Relaxed structures: Fm-3m Al(110) on Amm2 La4O4Se3(100)

10 cells of Al(110) on 4 of La4O4Se3(100), with [1-14] along [010]; the film is strained by +0.2% and −3.9% in the plane and +2.2% along its normal. The learned potential PET-MAD placed the film on the substrate, for up to three pairs of terminations. DFT then relaxed up to 6 Å on each side of the interface, with the rest of the substrate held and the rest of the film rigid, and the same atoms of each slab alone.

The interface (Al90La48O48Se36), relaxed in r2SCAN+rVV10:
222
Lattice="-8.1841 0 0 -4.092 -13.1573 0 0 0 53.76" pbc="T T F"
Se -8.181 -8.927 7.235
Se -4.089 -8.927 7.235
La -10.234 -6.597 7.519
La -6.142 -6.597 7.519
O -8.185 -5.434 7.469
O -4.093 -5.434 7.469
La -10.232 -10.689 9.134
La -6.14 -10.689 9.134
O -8.183 -11.76 9.33
O -4.091 -11.76 9.33
O -6.139 -5.304 9.448
O -2.047 -5.304 9.448
La -8.188 -4.138 9.396
La -4.096 -4.138 9.396
Se -8.185 -8.402 10.039
Se -4.093 -8.402 10.039
Se -6.136 -1.778 10.144
Se -2.045 -1.778 10.144
La -8.185 -12.825 11.357
La -4.093 -12.825 11.357
O -10.231 -11.56 11.423
O -6.139 -11.56 11.423
La -6.139 -6.443 11.537
La -2.046 -6.443 11.537
O -8.187 -5.097 11.512
O -4.095 -5.097 11.512
Se -8.184 -8.444 12.671
Se -4.092 -8.444 12.671
Se -6.138 -1.865 12.671
Se -2.046 -1.865 12.671
O -8.184 -11.976 13.614
O -4.092 -11.976 13.614
O -6.138 -5.397 13.614
O -2.046 -5.397 13.614
La -10.23 -10.715 13.676
La -6.138 -10.715 13.676
La -8.184 -4.137 13.676
La -4.092 -4.137 13.676
O -10.23 -12.015 15.695
O -6.138 -12.015 15.695
Se -8.184 -9.078 15.695
Se -4.092 -9.078 15.695
La -6.138 -6.579 15.695
La -2.046 -6.579 15.695
O -8.184 -5.436 15.695
O -4.092 -5.436 15.695
Se -6.138 -2.5 15.695
Se -2.046 -2.5 15.695
La -4.092 0 15.695
La 0 0 15.695
La -10.23 -10.715 17.714
La -6.138 -10.715 17.714
La -8.184 -4.137 17.714
La -4.092 -4.137 17.714
O -8.184 -11.976 17.775
O -4.092 -11.976 17.775
O -6.138 -5.397 17.775
O -2.046 -5.397 17.775
Se -8.184 -8.444 18.718
Se -4.092 -8.444 18.718
Se -6.138 -1.865 18.718
Se -2.046 -1.865 18.718
La -8.184 -12.917 19.962
La -4.092 -12.917 19.962
O -10.23 -11.626 19.962
O -6.138 -11.626 19.962
La -6.138 -6.339 19.962
La -2.046 -6.339 19.962
O -8.184 -5.048 19.962
O -4.092 -5.048 19.962
Se -8.184 -8.444 21.205
Se -4.092 -8.444 21.205
Se -6.138 -1.865 21.205
Se -2.046 -1.865 21.205
O -8.184 -11.976 22.149
O -4.092 -11.976 22.149
O -6.138 -5.397 22.149
O -2.046 -5.397 22.149
La -10.23 -10.715 22.21
La -6.138 -10.715 22.21
La -8.184 -4.137 22.21
La -4.092 -4.137 22.21
O -10.23 -12.015 24.229
O -6.138 -12.015 24.229
Se -8.184 -9.078 24.229
Se -4.092 -9.078 24.229
La -6.138 -6.579 24.229
La -2.046 -6.579 24.229
O -8.184 -5.436 24.229
O -4.092 -5.436 24.229
Se -6.138 -2.5 24.229
Se -2.046 -2.5 24.229
La -4.092 0 24.229
La 0 0 24.229
La -10.23 -10.715 26.248
La -6.138 -10.715 26.248
La -8.184 -4.137 26.248
La -4.092 -4.137 26.248
O -8.184 -11.976 26.309
O -4.092 -11.976 26.309
O -6.138 -5.397 26.309
O -2.046 -5.397 26.309
Se -8.184 -8.46 27.106
Se -6.143 -2.109 27.715
Se -2.045 -2.103 27.663
Se -4.072 -8.667 28.016
O -4.09 -5.063 28.412
O -8.189 -5.042 28.417
La -8.178 -13.01 28.497
La -4.102 -12.99 28.5
O -10.203 -11.642 28.459
O -6.173 -11.611 28.473
La -6.145 -6.177 28.596
La -2.04 -6.168 28.609
Se -8.167 -8.28 29.711
La -4.103 -3.568 30.191
La -8.18 -3.549 30.202
O -6.153 -4.631 30.322
La -10.216 -10.478 30.392
Se -4.103 -8.06 30.379
O -2.044 -4.603 30.351
La -6.163 -10.537 30.532
O -4.061 -11.526 30.691
Se -2.026 -0.945 30.687
O -8.235 -11.577 30.771
Se -6.177 -1.081 30.879
La -8.114 -13.085 32.569
La -4.058 -12.851 32.588
O -6.185 -11.498 33.01
Se -5.081 -3.335 33.327
O -10.124 -12.108 33.366
Se -1.298 -2.359 33.388
Al -6.31 -11.134 34.747
Al -10.095 -12.388 35.119
Al -7.238 -8.522 35.137
Al -10.952 -9.762 35.182
Al -3.556 -7.218 35.192
Al -8.033 -5.97 35.238
Al -4.335 -4.671 35.183
Al -5.238 -1.942 35.288
Al -1.554 -0.803 35.332
Al -8.79 -3.471 35.354
Al -7.842 -13.092 36.446
Al -4.218 -11.84 36.437
Al -8.619 -10.508 36.475
Al -5.032 -9.233 36.571
Al -9.489 -7.893 36.631
Al -5.798 -6.585 36.633
Al -7.437 -1.295 36.645
Al -2.136 -5.291 36.654
Al -6.577 -3.959 36.729
Al -2.991 -2.677 36.73
Al -10.104 -12.475 38.021
Al -6.431 -11.205 38.004
Al -10.937 -9.883 38.025
Al -7.244 -8.576 38.045
Al -3.572 -7.247 38.068
Al -8.058 -5.923 38.093
Al -4.374 -4.63 38.134
Al -8.877 -3.291 38.121
Al -5.197 -1.923 38.111
Al -1.527 -0.632 38.093
Al -7.869 -13.132 39.492
Al -4.176 -11.832 39.466
Al -8.68 -10.523 39.454
Al -4.996 -9.214 39.467
Al -9.499 -7.902 39.469
Al -5.823 -6.585 39.495
Al -2.127 -5.269 39.51
Al -6.63 -3.944 39.516
Al -2.949 -2.615 39.506
Al -7.459 -1.296 39.496
Al -10.113 -12.494 40.942
Al -6.43 -11.178 40.942
Al -10.931 -9.863 40.942
Al -7.248 -8.547 40.942
Al -3.566 -7.231 40.942
Al -8.067 -5.916 40.942
Al -4.384 -4.6 40.942
Al -8.885 -3.284 40.942
Al -5.202 -1.968 40.942
Al -1.519 -0.653 40.942
Al -7.863 -13.155 42.4
Al -4.18 -11.839 42.4
Al -8.682 -10.523 42.4
Al -4.999 -9.208 42.4
Al -9.5 -7.892 42.4
Al -5.817 -6.576 42.4
Al -2.134 -5.261 42.4
Al -6.636 -3.945 42.4
Al -2.953 -2.629 42.4
Al -7.454 -1.313 42.4
Al -10.11 -12.5 43.808
Al -6.427 -11.185 43.808
Al -10.929 -9.869 43.808
Al -7.246 -8.553 43.808
Al -3.563 -7.237 43.808
Al -8.064 -5.922 43.808
Al -4.381 -4.606 43.808
Al -8.883 -3.29 43.808
Al -5.2 -1.975 43.808
Al -1.517 -0.659 43.808
Al -4.176 -11.848 45.283
Al -8.677 -10.532 45.283
Al -4.994 -9.216 45.283
Al -9.496 -7.9 45.283
Al -5.813 -6.585 45.283
Al -2.13 -5.269 45.283
Al -6.631 -3.953 45.283
Al -2.948 -2.637 45.283
Al -7.45 -1.322 45.283
Al -3.767 -0.006 45.283
Al -10.107 -12.507 46.657
Al -6.425 -11.192 46.657
Al -10.926 -9.876 46.657
Al -7.243 -8.56 46.657
Al -3.56 -7.245 46.657
Al -8.062 -5.929 46.657
Al -4.379 -4.613 46.657
Al -8.88 -3.297 46.657
Al -5.197 -1.982 46.657
Al -1.514 -0.666 46.657

The strained slab of Fm-3m Al(110) alone (Al90), relaxed in r2SCAN+rVV10:
90
Lattice="-8.1841 0 0 -4.092 -13.1573 0 0 0 25.6" pbc="T T F"
Al -10.109 -12.502 7.084
Al -6.427 -11.186 7.084
Al -10.928 -9.871 7.084
Al -7.245 -8.555 7.084
Al -3.562 -7.239 7.084
Al -8.063 -5.923 7.084
Al -4.381 -4.607 7.084
Al -8.882 -3.292 7.084
Al -5.199 -1.976 7.084
Al -1.517 -0.66 7.083
Al -4.176 -11.843 8.485
Al -8.677 -10.527 8.486
Al -4.995 -9.212 8.485
Al -9.496 -7.896 8.485
Al -5.813 -6.58 8.486
Al -2.13 -5.265 8.485
Al -6.631 -3.949 8.486
Al -2.949 -2.633 8.485
Al -7.45 -1.317 8.485
Al -3.767 -0.002 8.486
Al -10.11 -12.499 9.93
Al -6.427 -11.183 9.93
Al -10.928 -9.868 9.93
Al -7.246 -8.552 9.93
Al -3.563 -7.236 9.93
Al -8.064 -5.92 9.93
Al -4.381 -4.605 9.93
Al -8.883 -3.289 9.93
Al -5.2 -1.973 9.93
Al -1.517 -0.657 9.93
Al -7.86 -13.154 11.34
Al -4.177 -11.838 11.34
Al -8.678 -10.523 11.34
Al -4.996 -9.207 11.34
Al -9.497 -7.891 11.34
Al -5.814 -6.575 11.34
Al -2.131 -5.26 11.34
Al -6.633 -3.944 11.34
Al -2.95 -2.628 11.34
Al -7.451 -1.312 11.34
Al -10.111 -12.493 12.797
Al -6.428 -11.177 12.797
Al -10.93 -9.861 12.797
Al -7.247 -8.545 12.797
Al -3.564 -7.23 12.797
Al -8.065 -5.914 12.797
Al -4.382 -4.598 12.797
Al -8.884 -3.283 12.797
Al -5.201 -1.967 12.797
Al -1.518 -0.651 12.797
Al -7.862 -13.153 14.256
Al -4.179 -11.838 14.256
Al -8.68 -10.522 14.256
Al -4.997 -9.206 14.256
Al -9.499 -7.89 14.256
Al -5.816 -6.575 14.256
Al -2.133 -5.259 14.256
Al -6.634 -3.943 14.256
Al -2.951 -2.627 14.256
Al -7.452 -1.312 14.256
Al -10.109 -12.499 15.663
Al -6.426 -11.183 15.663
Al -10.927 -9.867 15.663
Al -7.244 -8.552 15.663
Al -3.562 -7.236 15.663
Al -8.063 -5.92 15.663
Al -4.38 -4.604 15.663
Al -8.881 -3.289 15.663
Al -5.198 -1.973 15.663
Al -1.516 -0.657 15.663
Al -4.175 -11.846 17.138
Al -8.676 -10.53 17.138
Al -4.993 -9.215 17.138
Al -9.494 -7.899 17.138
Al -5.811 -6.583 17.138
Al -2.128 -5.267 17.138
Al -6.63 -3.952 17.138
Al -2.947 -2.636 17.138
Al -7.448 -1.32 17.138
Al -3.765 -0.004 17.138
Al -10.106 -12.506 18.512
Al -6.423 -11.19 18.512
Al -10.924 -9.874 18.512
Al -7.242 -8.559 18.512
Al -3.559 -7.243 18.512
Al -8.06 -5.927 18.512
Al -4.377 -4.611 18.512
Al -8.878 -3.296 18.512
Al -5.196 -1.98 18.512
Al -1.513 -0.664 18.512
